Relaxed structures: F-43m BN(110) on P3221 SiO2(10-10)

6 cells of BN(110) on 2 of SiO2(10-10), with [1-10] along [1-210]; the film is strained by −0.6% and −4.5% in the plane and +0.1% along its normal. The learned potential PET-MAD placed the film on the substrate, for up to three pairs of terminations. DFT then relaxed up to 6 Å on each side of the interface, with the rest of the substrate held and the rest of the film rigid, and the same atoms of each slab alone.

The strained slab of F-43m BN(110) alone (66 B and 66 N atoms), relaxed in r2SCAN+rVV10:
132
Lattice="4.874 0 0 0 10.7655 0 0 0 25.92" pbc="T T F"
N 1.494 0.63 6.555
N 3.931 0.63 6.555
N 1.494 4.219 6.555
N 3.931 4.219 6.555
N 1.494 7.807 6.555
N 3.931 7.807 6.555
B 0.276 3.53 6.779
B 2.712 3.53 6.779
B 0.276 7.119 6.779
B 2.712 7.118 6.779
B 0.275 10.707 6.779
B 2.712 10.707 6.779
B 1.494 1.568 7.796
B 3.931 1.568 7.796
N 0.275 2.449 7.824
N 2.712 2.449 7.825
B 1.494 5.156 7.796
B 3.931 5.156 7.796
N 0.275 6.037 7.825
N 2.712 6.037 7.825
B 1.494 8.745 7.796
B 3.931 8.745 7.796
N 0.275 9.626 7.824
N 2.712 9.626 7.825
N 1.494 0.67 9.129
N 3.931 0.67 9.129
B 0.275 3.358 9.142
B 2.712 3.359 9.142
N 1.494 4.259 9.129
N 3.931 4.259 9.129
B 0.275 6.947 9.142
B 2.712 6.947 9.142
N 1.494 7.847 9.129
N 3.931 7.847 9.129
B 0.275 10.535 9.142
B 2.712 10.536 9.142
B 1.494 1.556 10.406
B 3.931 1.556 10.406
N 0.275 2.46 10.406
N 2.712 2.46 10.406
B 1.494 5.144 10.406
B 3.931 5.144 10.406
N 0.275 6.049 10.406
N 2.712 6.049 10.406
B 1.494 8.733 10.406
B 3.931 8.733 10.406
N 0.275 9.637 10.406
N 2.712 9.637 10.406
N 1.494 0.666 11.684
N 3.931 0.666 11.684
B 0.276 3.35 11.684
B 2.713 3.35 11.684
N 1.494 4.254 11.684
N 3.931 4.254 11.684
B 0.276 6.938 11.684
B 2.713 6.938 11.684
N 1.494 7.843 11.684
N 3.931 7.843 11.684
B 0.276 10.527 11.684
B 2.713 10.527 11.684
B 1.494 1.556 12.962
B 3.931 1.556 12.962
N 0.275 2.46 12.962
N 2.712 2.46 12.962
B 1.494 5.144 12.962
B 3.931 5.144 12.962
N 0.275 6.049 12.962
N 2.712 6.049 12.962
B 1.494 8.733 12.962
B 3.931 8.733 12.962
N 0.275 9.637 12.962
N 2.712 9.637 12.962
N 1.494 0.666 14.24
N 3.931 0.666 14.24
B 0.276 3.35 14.239
B 2.713 3.35 14.239
N 1.494 4.254 14.24
N 3.931 4.254 14.24
B 0.276 6.938 14.239
B 2.713 6.938 14.239
N 1.494 7.843 14.24
N 3.931 7.843 14.24
B 0.276 10.527 14.239
B 2.713 10.527 14.239
B 1.494 1.556 15.517
B 3.931 1.556 15.517
N 0.275 2.46 15.518
N 2.712 2.46 15.518
B 1.494 5.144 15.517
B 3.931 5.144 15.517
N 0.275 6.049 15.518
N 2.712 6.049 15.518
B 1.494 8.733 15.517
B 3.931 8.733 15.517
N 0.275 9.637 15.518
N 2.712 9.637 15.518
N 1.493 0.667 16.79
N 3.93 0.667 16.79
B 0.276 3.352 16.772
B 2.713 3.352 16.772
N 1.493 4.256 16.79
N 3.93 4.256 16.79
B 0.276 6.941 16.772
B 2.713 6.941 16.772
N 1.493 7.845 16.79
N 3.93 7.845 16.79
B 0.276 10.529 16.772
B 2.713 10.529 16.772
B 1.494 1.56 18.111
B 3.931 1.56 18.111
N 0.275 2.444 18.091
N 2.712 2.444 18.091
B 1.494 5.149 18.111
B 3.931 5.149 18.111
N 0.275 6.032 18.091
N 2.712 6.032 18.091
B 1.494 8.737 18.111
B 3.931 8.737 18.111
N 0.275 9.621 18.091
N 2.712 9.621 18.091
B 0.275 3.539 19.128
B 2.712 3.539 19.128
B 0.275 7.128 19.128
B 2.712 7.128 19.128
B 0.275 10.716 19.128
B 2.712 10.716 19.128
N 1.494 0.632 19.364
N 3.931 0.632 19.364
N 1.494 4.22 19.364
N 3.931 4.22 19.364
N 1.494 7.809 19.364
N 3.931 7.809 19.364

The interface (66 B, 66 N, 60 O and 30 Si atoms), relaxed in r2SCAN+rVV10:
222
Lattice="4.874 0 0 0 10.7655 0 0 0 50.4" pbc="T T F"
O 4.473 4.505 7.663
O 4.473 9.888 7.663
Si 4.843 3.753 8.914
Si 4.843 9.136 8.914
O 4.135 2.419 9.456
O 4.135 7.802 9.456
O 1.075 4.196 10.01
O 1.075 9.578 10.01
O 2.128 1.178 10.6
O 2.128 6.56 10.6
Si 3.595 1.794 10.846
Si 3.595 7.177 10.846
Si 1.16 5.38 11.122
Si 1.16 10.763 11.122
O 4.555 0.599 11.352
O 4.555 5.982 11.352
O 3.562 2.972 11.948
O 3.562 8.355 11.948
O 1.696 4.76 12.505
O 1.696 10.143 12.505
Si 2.619 3.579 13.108
Si 2.619 8.961 13.108
O 1.676 2.396 13.673
O 1.676 7.778 13.673
O 3.544 4.193 14.273
O 3.544 9.575 14.273
O 4.529 1.19 14.842
O 4.529 6.573 14.842
Si 1.132 1.794 15.067
Si 1.132 7.177 15.067
Si 3.569 0 15.368
Si 3.569 5.383 15.368
O 2.092 0.604 15.594
O 2.092 5.987 15.594
O 1.107 2.984 16.162
O 1.107 8.367 16.162
O 4.112 4.779 16.76
O 4.112 10.161 16.76
Si 0.173 3.588 17.328
Si 0.173 8.971 17.328
O 4.112 2.398 17.896
O 4.112 7.781 17.896
O 1.107 4.193 18.494
O 1.107 9.575 18.494
O 2.092 1.19 19.063
O 2.092 6.573 19.063
Si 3.569 1.794 19.288
Si 3.569 7.177 19.288
Si 1.132 0 19.589
Si 1.132 5.383 19.589
O 4.529 0.604 19.814
O 4.529 5.987 19.814
O 3.544 2.984 20.383
O 3.544 8.367 20.383
O 1.675 4.779 20.981
O 1.675 10.161 20.981
Si 2.61 3.588 21.549
Si 2.61 8.971 21.549
O 1.675 2.398 22.117
O 1.675 7.781 22.117
O 3.544 4.193 22.715
O 3.544 9.575 22.715
O 4.529 1.19 23.284
O 4.529 6.573 23.284
Si 1.132 1.794 23.509
Si 1.132 7.177 23.509
Si 3.594 5.392 23.792
Si 3.569 10.76 23.807
O 2.085 0.586 24.009
O 2.116 5.989 24.012
O 1.077 2.901 24.684
O 1.016 8.223 24.755
O 4.401 4.933 25.108
O 4.081 10.059 25.164
Si 0.052 3.554 25.751
Si 4.843 8.815 25.848
O 3.635 2.596 25.973
O 3.8 7.665 26.389
O 2.674 5.186 26.836
O 2.633 0.448 27.064
O 0.745 9.42 27.137
O 0.67 3.849 27.214
Si 3.524 1.759 27.353
Si 3.658 6.381 27.372
O 0.169 1.248 27.525
Si 1.229 0.082 27.712
Si 1.483 5.056 28.015
O 0.255 6.17 28.033
O 2.843 2.581 28.552
O 2.646 6.377 28.695
N 1.458 10.737 29.431
N 1.521 4.224 29.747
B 2.794 3.344 29.752
N 3.912 0.479 29.936
N 3.961 4.213 29.943
B 2.686 7.116 29.937
N 1.468 7.903 30.021
N 3.92 7.919 29.983
B 0.286 3.528 30.074
B 0.263 7.194 30.097
B 0.237 10.461 30.121
B 2.705 10.466 30.082
B 3.924 1.476 31.13
N 0.292 2.391 31.106
N 2.721 2.392 31.134
B 1.515 5.177 31.127
B 3.923 5.156 31.125
N 0.279 6.038 31.157
N 2.713 6.04 31.19
B 3.909 8.713 31.239
B 1.478 8.702 31.252
N 0.267 9.609 31.314
N 2.683 9.613 31.29
B 1.511 1.682 31.391
N 1.496 4.225 32.45
N 1.487 0.655 32.486
N 3.927 0.656 32.505
B 2.726 3.345 32.482
B 0.266 3.365 32.524
N 3.932 4.231 32.489
B 0.275 6.917 32.502
B 2.709 6.909 32.492
N 1.49 7.808 32.538
N 3.928 7.812 32.522
B 0.252 10.51 32.532
B 2.72 10.508 32.523
B 1.492 1.532 33.781
B 3.929 1.532 33.781
N 0.273 2.436 33.781
N 2.71 2.436 33.781
B 1.492 5.12 33.781
B 3.929 5.12 33.781
N 0.273 6.024 33.781
N 2.71 6.024 33.781
B 1.492 8.709 33.781
B 3.929 8.709 33.781
N 0.273 9.613 33.781
N 2.71 9.613 33.781
N 1.492 0.642 35.059
N 3.929 0.642 35.059
B 0.274 3.326 35.059
B 2.711 3.326 35.059
N 1.492 4.23 35.059
N 3.929 4.23 35.059
B 0.274 6.914 35.059
B 2.711 6.914 35.059
N 1.492 7.819 35.059
N 3.929 7.819 35.059
B 0.274 10.503 35.059
B 2.711 10.503 35.059
B 1.492 1.532 36.337
B 3.929 1.532 36.337
N 0.273 2.436 36.337
N 2.71 2.436 36.337
B 1.492 5.12 36.337
B 3.929 5.12 36.337
N 0.273 6.024 36.337
N 2.71 6.024 36.337
B 1.492 8.709 36.337
B 3.929 8.709 36.337
N 0.273 9.613 36.337
N 2.71 9.613 36.337
N 1.492 0.642 37.615
N 3.929 0.642 37.615
B 0.274 3.326 37.615
B 2.711 3.326 37.615
N 1.492 4.23 37.615
N 3.929 4.23 37.615
B 0.274 6.914 37.615
B 2.711 6.914 37.615
N 1.492 7.819 37.615
N 3.929 7.819 37.615
B 0.274 10.503 37.615
B 2.711 10.503 37.615
B 1.492 1.532 38.893
B 3.929 1.532 38.893
N 0.273 2.436 38.893
N 2.71 2.436 38.893
B 1.492 5.12 38.893
B 3.929 5.12 38.893
N 0.273 6.024 38.893
N 2.71 6.024 38.893
B 1.492 8.709 38.893
B 3.929 8.709 38.893
N 0.273 9.613 38.893
N 2.71 9.613 38.893
B 0.274 3.328 40.147
B 2.711 3.328 40.147
B 0.274 6.917 40.147
B 2.711 6.917 40.147
B 0.274 10.505 40.147
B 2.711 10.505 40.147
N 1.492 0.643 40.165
N 3.929 0.643 40.165
N 1.492 4.232 40.165
N 3.929 4.232 40.165
N 1.492 7.82 40.165
N 3.929 7.82 40.165
B 1.492 1.536 41.486
B 3.929 1.536 41.486
N 0.274 2.42 41.466
N 2.711 2.42 41.466
B 1.492 5.124 41.486
B 3.929 5.124 41.486
N 0.274 6.008 41.466
N 2.711 6.008 41.466
B 1.492 8.713 41.486
B 3.929 8.713 41.486
N 0.274 9.597 41.466
N 2.711 9.597 41.466
B 0.273 3.515 42.504
B 2.71 3.515 42.504
B 0.273 7.103 42.504
B 2.71 7.103 42.504
B 0.273 10.692 42.504
B 2.71 10.692 42.504
N 1.492 0.608 42.74
N 3.929 0.608 42.74
N 1.492 4.196 42.74
N 3.929 4.196 42.74
N 1.492 7.785 42.74
N 3.929 7.785 42.74
